Relaxed point defects in NPMg3 (Pnma)

Each is one defect in a periodic cell, named by the atoms that it adds and removes. Nearby atoms may have rearranged, and its site needn't be the most stable one. Unless it was free, the lattice is the bulk crystal's, which may come from another functional.

One N vacancy (Mg48N15P16, charge +3), relaxed in r2SCAN:
79
Lattice="-5.8837 -8.3139 5.8923 5.8837 -8.3139 5.8923 -5.8837 8.3139 5.8923" pbc="T T T"
P -2.931 -2.007 2.95
P -2.627 1.942 2.969
Mg -0.023 -2.251 3.198
Mg -4.193 -4.387 4.221
Mg 1.646 -4.427 4.22
Mg -4.175 3.881 4.194
Mg -1.293 -4.445 4.594
Mg -1.402 0.225 4.747
Mg -2.897 -2.081 5.581
P -0.112 -1.958 5.761
P -5.76 2.098 5.815
P 0.111 -6.201 5.923
N -2.941 -4.157 5.889
N 2.942 -4.157 5.889
N -2.941 4.157 5.889
P -5.771 -6.355 6.015
N -3.006 0.002 5.955
Mg -2.985 -6.233 6.196
Mg 2.816 -6.214 6.22
Mg -3.064 2.084 6.27
Mg -4.479 -8.537 7.03
Mg 1.228 -8.507 7.125
Mg 1.259 -3.844 7.138
Mg -4.636 4.373 7.133
Mg -4.589 -3.869 7.183
Mg -4.65 -0.29 7.16
Mg 4.107 -8.49 7.409
Mg -1.653 -8.571 7.544
Mg -7.528 -3.886 7.556
Mg -1.689 -3.927 7.555
Mg -7.562 -0.297 7.612
Mg -1.694 -0.247 7.594
Mg -5.987 2.051 8.436
Mg -0.153 -6.245 8.522
Mg -5.859 -6.061 8.58
P -3.256 -10.254 8.81
N 0.001 -8.314 8.835
P -2.951 -6.306 8.828
N -0.011 -4.147 8.838
P -3.034 -2.098 8.831
N -5.883 0.001 8.834
N 0.001 -0.001 8.835
P -8.732 2.098 8.839
N -5.896 4.065 8.814
N -5.87 -4.063 8.856
P -2.767 2.134 8.858
Mg 0.154 -10.384 9.147
Mg 0.058 -2.06 9.239
Mg -5.778 -2.049 9.234
Mg 1.654 -8.057 10.125
Mg -4.188 -4.35 10.114
Mg -4.204 0.298 10.057
Mg -4.106 -8.137 10.26
Mg -1.258 -12.783 10.531
Mg -1.226 -8.121 10.544
Mg -7.129 -4.372 10.537
Mg -1.283 -4.375 10.525
Mg -7.115 0.29 10.508
Mg -1.305 0.287 10.467
Mg -8.701 -2.085 11.401
Mg -2.911 -2.063 11.446
Mg -2.815 -10.414 11.451
P -5.716 -6.322 11.616
P -0.11 -10.427 11.746
N -8.759 -0.002 11.713
N -3.01 0.026 11.713
N -2.873 -8.339 11.848
N -2.941 -4.157 11.781
P -6.004 -2.098 11.853
P -0.166 -1.99 11.947
Mg -2.971 -6.25 12.117
Mg -4.599 -3.937 13.038
Mg -4.577 -8.602 13.094
Mg -1.695 -3.964 13.449
Mg -7.591 -3.879 13.476
Mg -5.938 -6.255 14.323
P -3.113 -10.448 14.704
N -5.871 -4.168 14.724
Mg -4.187 -8.067 15.968

One N vacancy (Mg48N15P16, charge -1), relaxed in r2SCAN:
79
Lattice="-5.8837 -8.3139 5.8923 5.8837 -8.3139 5.8923 -5.8837 8.3139 5.8923" pbc="T T T"
P -2.742 2.048 2.946
N -0.005 -4.141 2.964
Mg 0.021 -2.056 3.42
Mg 1.652 -4.389 4.246
Mg -4.17 0.249 4.214
Mg -4.267 3.889 4.278
Mg -1.275 -4.43 4.636
Mg -1.219 0.298 4.747
Mg -2.789 -2.065 5.595
P 0.144 -6.264 5.887
N -2.94 -4.157 5.889
N 2.942 -4.157 5.889
N -2.938 0.017 5.939
P -5.772 2.045 5.875
P -0.119 -2.22 6.047
Mg 2.99 -6.243 6.137
Mg -3.095 -6.249 6.182
Mg -3.036 2.096 6.278
Mg -4.662 -8.612 7.03
Mg 1.265 -8.479 7.12
Mg -4.608 -3.885 7.139
Mg -4.66 -0.238 7.136
Mg 1.275 -4.064 7.187
Mg -4.59 4.461 7.205
Mg 4.225 -8.539 7.54
Mg -1.645 -3.955 7.543
Mg -1.712 -8.563 7.562
Mg -7.533 4.423 7.555
Mg -1.741 -0.194 7.667
Mg -5.902 -6.257 8.356
Mg -0.148 -6.272 8.527
Mg -5.949 2.087 8.502
N 0.005 -12.387 8.821
P -3.139 -10.36 8.832
P 2.896 -10.359 8.847
N 0.001 -8.314 8.835
P -2.892 -6.269 8.823
N -5.876 -4.172 8.813
N -0.003 -4.241 8.849
P -3.076 -2.106 8.819
N -5.883 0.001 8.834
N 0.001 0 8.835
P -8.691 2.105 8.851
P -2.834 2.106 8.866
Mg 0.151 -10.356 9.145
Mg 0.095 -2.126 9.052
Mg -5.819 -2.085 9.168
Mg 1.647 -12.673 10.127
Mg -4.224 -8.087 10.13
Mg -4.233 -4.423 10.115
Mg -4.183 0.225 10.077
Mg -1.274 -12.563 10.483
Mg -7.175 -4.46 10.465
Mg -1.256 -4.376 10.529
Mg -7.106 0.24 10.533
Mg -1.262 -8.148 10.551
Mg -1.163 0.164 10.59
Mg -8.73 -2.095 11.391
Mg -2.88 -2.087 11.439
Mg -2.989 -10.386 11.533
P 0.119 -14.407 11.619
P -0.108 -2.18 11.692
N -8.827 -0.016 11.73
P -0.141 -10.364 11.784
N -2.96 -8.301 11.81
N -8.824 -4.156 11.781
N -2.941 -4.157 11.781
P -5.993 -2.045 11.797
N -2.922 -0.013 11.751
P -5.776 -6.133 11.867
Mg -3.002 -6.227 12.123
Mg -4.719 -8.477 12.972
Mg -4.626 -3.939 13.034
Mg -1.65 -12.239 13.424
Mg -7.5 -3.887 13.394
Mg -1.7 -8.537 13.485
Mg -5.979 -6.187 14.507
P -3.05 -10.42 14.696
Mg -4.141 -8.119 15.895

One P vacancy (Mg48N16P15, charge +3), relaxed in r2SCAN:
79
Lattice="-5.8837 -8.3139 5.8923 5.8837 -8.3139 5.8923 -5.8837 8.3139 5.8923" pbc="T T T"
P -2.761 2.075 3.035
Mg 0.099 -2.105 3.259
Mg -4.198 -4.363 4.246
Mg 1.662 -4.446 4.226
Mg -1.442 0.022 4.442
Mg -1.274 -4.37 4.62
Mg -2.91 -2.089 5.621
P -5.776 -6.238 5.837
N -2.934 -8.314 5.9
N 2.928 -8.304 5.892
P 0.108 -6.239 5.872
N -2.935 -4.162 5.899
N 2.929 -4.171 5.892
P -0.107 -2.008 5.901
N -2.933 0.024 5.896
P -5.822 2.076 5.873
N -2.933 4.127 5.894
Mg -2.994 -6.238 6.218
Mg -3.152 2.076 6.203
Mg 2.881 -6.238 6.254
Mg 1.264 -8.555 7.162
Mg -4.604 -8.524 7.156
Mg -4.605 -3.953 7.155
Mg 1.264 -3.922 7.161
Mg -4.601 -0.228 7.196
Mg -4.602 4.379 7.194
Mg 4.238 -8.558 7.508
Mg -1.667 -8.561 7.553
Mg -1.669 -3.917 7.554
Mg -7.525 -0.266 7.557
Mg -1.667 -0.246 7.565
Mg -7.527 4.418 7.56
Mg -5.943 -6.238 8.462
Mg -0.12 -6.239 8.502
Mg -6.012 2.076 8.509
P -3.046 -10.401 8.823
N -0.012 -8.316 8.826
N -0.012 -4.162 8.825
P -3.046 -2.075 8.824
N -5.885 0.009 8.842
P -8.789 2.074 8.801
P -2.762 2.076 8.808
N -5.884 4.142 8.842
P 2.85 -10.367 8.851
N -5.869 -8.298 8.856
P -2.884 -6.24 8.89
N -5.868 -4.178 8.857
Mg 0.046 -10.384 9.162
Mg -5.784 -2.057 9.15
Mg 0.047 -2.094 9.164
Mg -4.139 -8.233 10.029
Mg -4.136 -4.245 10.028
Mg 1.621 -8.073 10.115
Mg 1.623 -4.404 10.113
Mg -10.084 0.2 10.141
Mg -4.223 0.284 10.119
Mg -7.324 -4.185 10.336
Mg -1.306 -12.68 10.494
Mg -1.284 -8.11 10.485
Mg -1.282 -4.367 10.486
Mg -7.159 0.207 10.512
Mg -1.307 0.204 10.494
Mg -2.893 -10.417 11.45
Mg -8.795 -2.073 11.514
Mg -2.894 -2.058 11.451
P -0.122 -10.397 11.805
N -2.992 -8.294 11.785
N -2.99 -4.181 11.784
P -5.992 -2.155 11.791
P -0.123 -2.08 11.808
Mg -2.761 -6.238 12.093
Mg -4.496 -8.689 13.175
Mg -4.496 -3.787 13.174
Mg -1.646 -12.232 13.402
Mg -7.551 -3.918 13.457
P -3.032 -10.421 14.742
N -5.866 -8.312 14.701
Mg -5.896 -6.24 14.718
N -5.865 -4.167 14.7

One P vacancy (Mg48N16P15, charge -3), loosely relaxed in r2SCAN:
79
Lattice="-5.8837 -8.3139 5.8923 5.8837 -8.3139 5.8923 -5.8837 8.3139 5.8923" pbc="T T T"
Mg -1.682 -0.214 1.693
N 0.006 -4.125 2.947
N -0.025 -0.019 2.963
Mg -0.016 -2.05 3.328
Mg -4.191 0.25 4.235
Mg -4.203 3.895 4.242
Mg 1.631 -4.335 4.254
Mg -1.305 -4.481 4.567
Mg -1.154 0.591 4.781
Mg -2.789 -2.086 5.477
P -5.737 -6.237 5.928
P 0.084 -6.24 5.867
N -2.946 -4.15 5.87
P -0.107 -2.097 5.93
N -2.955 -0.049 5.884
P -5.707 2.078 5.901
Mg -2.981 -6.237 6.22
Mg 2.733 -6.24 6.163
Mg -2.968 2.078 6.329
Mg -4.605 -8.594 7.182
Mg 1.308 -8.59 7.206
Mg -4.601 -3.876 7.177
Mg 1.316 -3.889 7.215
Mg -4.594 -0.328 7.176
Mg -4.595 4.483 7.186
Mg -1.64 -8.518 7.542
Mg -1.639 -3.955 7.541
Mg -1.67 -0.257 7.549
Mg 0.035 -6.24 8.443
Mg -5.942 -6.23 8.584
Mg -5.814 2.076 8.559
P 2.924 -6.236 8.735
P -3.066 -10.369 8.808
P 2.803 -10.441 8.777
P -2.684 -6.239 8.778
N -5.911 -4.128 8.834
P -3.066 -2.105 8.81
N -5.876 -0.036 8.834
N 0.016 -8.333 8.855
N 0.013 -4.147 8.858
N -0.032 -0.003 8.857
P -8.571 2.073 8.939
P -2.947 2.076 8.969
Mg 0.027 -10.403 9.218
Mg -5.896 -2.106 9.213
Mg 0.029 -2.08 9.23
Mg 1.618 -12.805 10.114
Mg -4.208 -7.95 10.089
Mg -4.225 -4.528 10.09
Mg -4.248 0.171 10.142
Mg -1.304 -12.833 10.47
Mg -1.286 -7.962 10.487
Mg -1.298 -4.523 10.482
Mg -7.189 0.316 10.457
Mg -1.299 0.347 10.484
Mg -7.069 -4.72 10.632
Mg -2.796 -10.378 11.42
Mg -8.684 -2.072 11.373
Mg -2.793 -2.103 11.423
N -2.942 -12.459 11.776
P -0.141 -10.415 11.801
N -2.932 -8.302 11.764
N -2.937 -4.183 11.767
N -8.848 -4.109 11.778
P -5.994 -2.08 11.817
P -0.143 -2.066 11.816
N -8.83 -0.01 11.765
N -2.943 -0.022 11.78
Mg -3.369 -6.244 12.21
Mg -4.583 -8.619 13.103
Mg -4.574 -3.855 13.103
Mg -1.64 -8.475 13.42
Mg -1.64 -4.004 13.422
Mg -7.562 -3.905 13.437
Mg -1.677 -12.254 13.46
Mg -5.985 -6.252 13.928
P -3.076 -10.349 14.671
N -5.916 -4.177 14.725
Mg -4.266 -7.986 16.012

One P vacancy (Mg48N16P15, charge -1), relaxed in r2SCAN:
79
Lattice="-5.8837 -8.3139 5.8923 5.8837 -8.3139 5.8923 -5.8837 8.3139 5.8923" pbc="T T T"
Mg -1.641 0.035 1.656
N -0.002 -4.126 2.951
Mg -0.257 -2.047 3.221
Mg 1.63 -4.151 4.255
Mg -4.257 0.251 4.27
Mg -4.259 3.899 4.271
Mg -1.335 -4.479 4.556
Mg -1.296 0.502 4.698
Mg -2.882 -2.1 5.46
P 0.016 -6.236 5.888
N -2.945 -4.163 5.886
N 2.95 -4.173 5.881
P -0.1 -2.07 5.884
N -2.985 -0.055 5.897
P -5.767 2.076 5.937
N -2.989 4.208 5.897
P -5.761 -6.235 5.954
Mg 2.616 -6.239 6.089
Mg -2.946 -6.238 6.273
Mg -3.029 2.077 6.305
Mg -4.564 -8.585 7.215
Mg 1.343 -8.622 7.232
Mg -4.561 -3.89 7.217
Mg 1.348 -3.855 7.236
Mg -4.592 -0.338 7.209
Mg -4.59 4.491 7.213
Mg -1.604 -8.582 7.498
Mg -7.526 -4.197 7.548
Mg -1.605 -3.895 7.498
Mg -1.66 -0.312 7.505
Mg -7.499 0.012 7.52
Mg -7.499 4.139 7.519
Mg 0.048 -6.238 8.436
Mg -5.63 -6.238 8.594
P 2.867 -10.401 8.745
Mg -5.7 2.076 8.653
N -0.004 -8.327 8.849
P 2.91 -6.24 8.764
N -0.005 -4.149 8.849
N -5.884 -0.036 8.842
P -3.015 -10.375 8.856
N -5.892 -8.272 8.912
P -2.896 -6.242 8.912
N -5.893 -4.204 8.912
P -3.014 -2.097 8.855
P -8.644 2.075 8.893
P -2.94 2.072 8.934
Mg -6.139 -2.115 9.112
Mg 0.012 -10.419 9.223
Mg 0.014 -2.058 9.226
Mg -4.201 -4.116 10.15
Mg -4.254 -0.011 10.148
Mg 1.58 -12.832 10.16
Mg -4.2 -8.361 10.152
Mg -1.343 -12.888 10.408
Mg -1.326 -4.522 10.448
Mg -7.216 0.317 10.45
Mg -1.34 0.41 10.413
Mg -1.322 -7.954 10.451
Mg -7.187 -4.664 10.585
Mg -8.763 -2.063 11.353
Mg -2.631 -10.421 11.571
Mg -2.632 -2.057 11.57
P -0.044 -10.459 11.8
N -2.896 -8.337 11.776
N -2.899 -4.142 11.776
P -5.983 -2.099 11.775
P -0.043 -2.021 11.803
N -8.828 0.001 11.778
N -2.935 0.009 11.774
Mg -3.328 -6.239 12.062
Mg -4.501 -8.663 13.127
Mg -4.5 -3.815 13.129
Mg -7.546 -3.852 13.395
Mg -5.895 -6.239 13.888
P -3.014 -10.386 14.642
N -5.904 -8.267 14.678
N -5.905 -4.211 14.675
Mg -4.304 -7.956 16.053

One interstitial Mg atom (Mg49N16P16, charge +2), loosely relaxed in r2SCAN:
81
Lattice="-5.8837 -8.3139 5.8923 5.8837 -8.3139 5.8923 -5.8837 8.3139 5.8923" pbc="T T T"
N -0.036 0.007 2.907
P -2.965 -2.139 2.985
Mg 0.013 -2.072 3.353
Mg -1.637 -4.532 4.136
Mg 1.537 -4.476 4.328
Mg -4.367 3.982 4.417
Mg -1.415 0.346 4.465
Mg -2.736 -2.044 5.628
P 0.065 -6.284 5.793
P -5.801 -6.14 5.826
N 2.955 -8.306 5.894
N 2.932 -4.144 5.894
P 0.054 -1.855 5.89
N -2.947 0.036 5.861
N -2.761 -4.152 6.036
Mg 3.002 -6.231 6.21
Mg -3.055 2.109 6.213
Mg -3.012 -6.269 6.251
Mg -0.646 -4.066 6.505
Mg -4.677 -3.864 7.114
Mg 1.371 -8.52 7.236
Mg -4.504 -0.287 7.233
Mg -4.459 -8.643 7.326
Mg -4.433 4.5 7.329
Mg 4.328 -8.662 7.422
Mg -1.539 -8.602 7.41
Mg -1.54 -0.049 7.413
Mg 1.741 -3.999 7.578
Mg -2.297 -4.092 8.197
Mg -5.903 -6.236 8.413
Mg -5.882 2.077 8.385
Mg -0.068 -6.261 8.517
N -0.173 -4.143 8.652
P -2.994 -10.395 8.809
N -0.002 -8.323 8.804
P 2.908 -6.166 8.832
N -5.871 -4.145 8.804
P -3.05 -1.893 8.817
N -5.904 0.01 8.787
P -2.887 2.105 8.842
N -5.904 4.163 8.802
P -2.949 -6.329 8.916
Mg -0.081 -2.045 8.991
Mg 0.026 -10.391 9.09
Mg -5.806 -2.067 9.229
Mg 1.49 -12.646 10.229
Mg 1.546 -8.099 10.202
Mg -4.322 0.297 10.176
Mg -1.442 -12.643 10.329
Mg -4.41 -8.051 10.302
Mg -4.431 -4.502 10.311
Mg -7.323 -4.443 10.324
Mg -7.312 0.288 10.326
Mg -1.41 -8.134 10.366
Mg -1.409 0.239 10.366
Mg -1.239 -4.364 10.604
Mg -3.055 -10.38 11.434
Mg -8.707 -2.082 11.428
Mg -3.022 -2.065 11.383
P -0.055 -10.387 11.729
P 0.072 -6.239 11.687
P -0.047 -2.118 11.703
N -2.925 -8.305 11.797
P -5.861 -6.21 11.774
N -8.821 -4.14 11.782
N -2.934 -4.142 11.767
P -5.902 -2.077 11.817
N -8.829 -0.016 11.78
Mg -2.879 -6.232 12.113
Mg -4.44 -8.449 13.24
Mg -4.47 -3.937 13.188
Mg -1.489 -12.126 13.27
Mg -1.537 -8.656 13.302
Mg -7.394 -3.943 13.281
Mg -1.519 -3.748 13.27
Mg -5.885 -6.202 14.454
P -2.994 -10.397 14.724
N -5.894 -8.278 14.733
P -2.984 -6.264 14.738
N -5.892 -4.136 14.707
Mg -4.381 -8.116 16.166

P in place of one Mg atom (Mg47N16P17, charge +3), loosely relaxed in r2SCAN:
80
Lattice="-5.8837 -8.3139 5.8923 5.8837 -8.3139 5.8923 -5.8837 8.3139 5.8923" pbc="T T T"
Mg -1.698 -0.271 1.714
P -2.838 2.08 2.935
N -0.041 -0.03 2.982
Mg -0.023 -2.128 3.356
Mg 1.66 -4.441 4.228
Mg -4.182 0.207 4.226
Mg -4.184 3.953 4.227
Mg -1.277 -4.615 4.577
Mg -1.271 0.249 4.665
Mg -2.859 -2.006 5.606
P 0.222 -6.236 5.914
N -2.944 0.036 5.914
N -2.943 4.124 5.913
N -2.995 -7.777 5.951
P -5.647 -6.233 5.971
N -2.995 -4.697 5.951
P -0.215 -2.169 5.951
Mg 2.829 -6.235 6.216
Mg -3.069 2.08 6.242
P -3.465 -6.237 6.449
Mg 1.274 -8.512 7.142
Mg 1.274 -3.957 7.143
Mg -4.614 -0.289 7.175
Mg -4.612 4.449 7.177
Mg -4.665 -8.645 7.263
Mg -4.663 -3.825 7.262
Mg -1.602 -8.402 7.557
Mg -1.601 -4.069 7.553
Mg -7.581 -3.884 7.604
Mg -1.701 -0.227 7.592
Mg -5.9 2.079 8.392
Mg -6.051 -6.235 8.633
P -2.982 -6.234 8.599
Mg 0.115 -6.235 8.592
P -3.076 -10.31 8.716
P -3.073 -2.162 8.715
N 0.032 -8.302 8.848
N 0.03 -4.167 8.847
N -5.871 0.032 8.827
P -8.681 2.079 8.767
N -5.872 4.126 8.826
P 2.851 -10.478 8.905
N -5.925 -4.126 8.872
P -2.77 2.079 8.894
Mg 0.102 -10.4 9.075
Mg 0.098 -2.069 9.073
Mg -5.904 -2.027 9.246
Mg 1.677 -12.753 10.022
Mg -4.215 -8.107 10.08
Mg -4.217 -4.363 10.081
Mg -4.222 0.285 10.121
Mg -1.235 -12.67 10.5
Mg -1.176 -8.199 10.549
Mg -1.177 -4.271 10.549
Mg -1.232 0.2 10.501
Mg -7.159 0.46 10.47
Mg -7.155 -4.403 10.556
Mg -2.842 -10.4 11.395
Mg -2.842 -2.07 11.394
Mg -8.742 -2.147 11.497
P -0.042 -10.438 11.735
N -2.921 -8.332 11.725
P -5.693 -6.235 11.699
P 0.081 -6.236 11.699
N -2.923 -4.138 11.724
P -0.042 -2.032 11.735
N -2.9 -12.451 11.778
P -6.098 -1.986 11.842
N -2.899 -0.02 11.779
Mg -2.964 -6.235 12.094
Mg -4.626 -8.53 13.004
Mg -4.625 -3.94 13.006
Mg -1.685 -8.513 13.468
Mg -1.684 -3.957 13.466
Mg -7.583 -3.926 13.482
Mg -5.989 -6.234 14.3
N -5.884 -8.289 14.694
N -5.884 -4.18 14.696
P -3.034 -10.306 14.797
Mg -4.207 -8.031 15.913

P in place of one Mg atom (Mg47N16P17, charge +1), loosely relaxed in r2SCAN:
80
Lattice="-5.8837 -8.3139 5.8923 5.8837 -8.3139 5.8923 -5.8837 8.3139 5.8923" pbc="T T T"
Mg -1.663 -0.282 1.679
N 0.014 -0.021 2.93
P -2.782 2.04 2.944
Mg 0.057 -2.096 3.322
Mg 1.691 -4.407 4.209
Mg -4.205 3.832 4.214
Mg -1.263 -4.489 4.597
Mg -1.285 0.278 4.601
Mg -2.853 -2.023 5.553
P -5.806 2.07 5.82
N 2.957 -8.301 5.903
P -5.578 -6.169 5.886
P 0.175 -6.207 5.905
P -0.16 -2.119 5.938
N -2.951 0.018 5.905
N -2.938 4.114 5.882
N -3 -4.136 5.961
Mg 2.832 -6.242 6.205
P -3.225 -5.839 6.259
Mg -3.076 2.059 6.284
Mg -4.554 -8.674 7.158
Mg 1.257 -8.475 7.172
Mg 1.287 -3.97 7.173
Mg -4.611 -0.297 7.217
Mg -4.598 4.478 7.166
Mg -4.648 -3.722 7.286
Mg -1.689 -8.578 7.489
Mg -7.563 -3.964 7.577
Mg -1.609 -3.822 7.601
Mg -7.57 -0.216 7.585
Mg -1.655 -0.245 7.568
Mg -5.935 2.085 8.445
Mg -5.913 -6.248 8.489
P -2.96 -6.167 8.538
Mg -0.161 -6.231 8.533
N -0.034 -8.3 8.826
P -3.101 -2.065 8.819
P -8.708 2.11 8.818
N -5.87 4.147 8.828
P -3.049 -10.414 8.877
P 2.825 -10.42 8.861
N 0.009 -4.157 8.865
N -5.913 -4.146 8.865
N -5.928 0.022 8.868
P -2.787 2.05 8.883
Mg 0.069 -10.395 9.041
Mg 0.19 -2.07 9.174
Mg -5.956 -2.049 9.278
Mg 1.652 -12.626 10.035
Mg -4.203 -8.099 10.079
Mg 1.65 -8.072 10.121
Mg -4.222 -4.366 10.106
Mg -4.261 0.248 10.138
Mg -10.077 0.285 10.173
Mg -1.256 -12.649 10.486
Mg -7.159 -4.536 10.507
Mg -1.275 0.163 10.493
Mg -1.204 -8.243 10.555
Mg -1.208 -4.248 10.571
Mg -7.271 0.463 10.556
Mg -8.638 -2.172 11.321
Mg -2.887 -10.42 11.51
Mg -2.956 -2.079 11.484
P -0.081 -10.399 11.741
N -2.927 -8.311 11.745
N -2.929 -4.177 11.749
N -2.905 -12.511 11.78
P -5.71 -6.274 11.752
P -5.93 -2.106 11.849
P -0.185 -2.081 11.802
N -8.842 -0.238 11.751
Mg -2.941 -6.24 12.114
Mg -4.613 -8.519 13.043
Mg -4.619 -4.012 13.015
Mg -7.56 -3.93 13.447
Mg -1.67 -3.906 13.455
Mg -5.95 -6.248 14.407
P -3.053 -10.431 14.624
N -5.856 -8.317 14.744
N -5.89 -4.173 14.693
